Relaxed structures: ZrRuI6

One point defect at a time was put into ZrRuI6: Zr-on-I antisite (site 2 of 2); Ru interstitial. The perfect cell has 24 atoms. Its lattice was held, and the atoms relaxed.

ZrRuI6 (P31m), relaxed in vdW-DF-cx (SIESTA):
{"group": "P31m", "cell": {"a": 6.96, "c": 6.395}, "sites": [["I", "3c", 0, 0.339, 0.2422], ["I", "3c", 0, 0.6818, 0.7136], ["Ru", "1a", 0, 0, 0.4607], ["Zr", "1a", 0, 0, 0.005]]}

A neutral Zr-on-I antisite (site 2 of 2) in ZrRuI6 (P31m), 24-atom cell, spin-polarized, relaxed in r2SCAN+rVV10 (our DFT code):
24
Lattice="-7.1571 0 6.4905 3.5785 -6.1982 6.4905 3.5785 6.1982 6.4905" pbc="T T T"
Ru 0.032 -0.056 3.535
I -1.142 1.977 4.934
I -1.006 -2.119 4.958
I 2.338 -0.188 4.958
I -4.912 -0.032 5.03
I 2.484 4.238 5.03
Zr 3.307 -5.728 6.272
Zr -0.008 0.013 6.583
I -2.27 -0.039 8.299
I 1.168 1.946 8.299
I 1.096 -1.899 8.539
Ru 0.026 -0.045 10.215
I -1.41 -2.115 11.536
I 2.536 0.164 11.536
I -1.174 2.033 11.482
Zr 0.057 -0.099 12.852
I 1.179 -2.042 14.611
I -2.482 -4.307 14.875
I 4.971 -0.004 14.875
I -2.25 0.033 14.969
I 1.096 1.965 14.969
I -2.412 4.177 14.974
Ru -0.008 0.014 16.527
Zr -1.219 2.111 16.788

A neutral Zr-on-I antisite (site 2 of 2) in ZrRuI6 (P31m), 24-atom cell, spin-polarized, relaxed in rVV10 (our DFT code):
24
Lattice="-7.1218 0 6.5435 3.5609 -6.1677 6.5435 3.5609 6.1677 6.5435" pbc="T T T"
Ru 0.026 -0.045 3.566
I -0.948 -2.22 4.962
I 2.397 -0.289 4.962
I -1.162 2.013 5.014
I -4.846 -0.021 5.104
I 2.442 4.187 5.104
Zr 3.271 -5.666 6.344
Zr 0.011 -0.02 6.598
I -2.275 -0.071 8.342
I 1.199 1.934 8.342
I 1.121 -1.942 8.594
Ru 0.03 -0.052 10.291
I -1.403 -2.166 11.646
I 2.577 0.132 11.646
I -1.197 2.073 11.563
Zr 0.048 -0.083 12.955
I 1.184 -2.05 14.738
I -2.467 -4.209 15.01
I 4.878 0.032 15.01
I -2.41 4.174 15.012
I -2.284 0.058 15.097
I 1.092 2.007 15.097
Ru -0.023 0.04 16.697
Zr -1.262 2.185 16.961

A neutral Ru interstitial in ZrRuI6 (P31m), 24-atom cell, relaxed in r2SCAN+rVV10 (our DFT code):
25
Lattice="-7.1571 0 6.4905 3.5785 -6.1982 6.4905 3.5785 6.1982 6.4905" pbc="T T T"
Zr 0 0 0.134
Ru 0 0 3.305
I -1.102 -1.959 4.847
I 2.247 -0.025 4.847
I 2.436 -4.219 4.933
I -4.866 -0.011 4.936
I -1.141 1.976 4.863
I 2.442 4.208 4.936
Zr -0.01 0.017 6.628
I -2.546 -0.083 8.078
I 1.345 2.163 8.078
I 1.216 -2.107 8.165
Ru -0.452 0.783 9.357
Ru 0.45 -0.779 10.392
I -1.217 2.107 11.589
I -1.343 -2.163 11.673
I 2.545 0.081 11.673
Zr 0.009 -0.016 13.121
I -2.445 -4.213 14.815
I 4.871 0.011 14.815
I -2.438 4.223 14.818
I 1.14 -1.974 14.892
I -2.245 0.023 14.907
I 1.102 1.955 14.907
Ru 0 0 16.454

A neutral Ru interstitial in ZrRuI6 (P31m), 24-atom cell, relaxed in rVV10 (our DFT code):
25
Lattice="-7.1218 0 6.5435 3.5609 -6.1677 6.5435 3.5609 6.1677 6.5435" pbc="T T T"
Zr 0 0 0.142
Ru 0 0.001 3.329
I -1.121 -2.002 4.879
I 2.294 -0.03 4.879
I -1.162 2.012 4.907
I 2.402 -4.16 4.982
I -4.796 -0.013 4.982
I 2.41 4.147 4.982
Zr -0.004 0.007 6.661
I -2.574 -0.099 8.116
I 1.373 2.18 8.116
I 1.229 -2.129 8.213
Ru -0.461 0.798 9.419
Ru 0.459 -0.794 10.492
I -1.23 2.13 11.702
I -1.372 -2.18 11.796
I 2.574 0.098 11.796
Zr 0.003 -0.006 13.253
I -2.409 -4.147 14.931
I 4.796 0.013 14.931
I -2.401 4.159 14.931
I 1.162 -2.013 15.005
I -2.294 0.029 15.034
I 1.122 2.001 15.034
Ru 0.001 -0.002 16.583
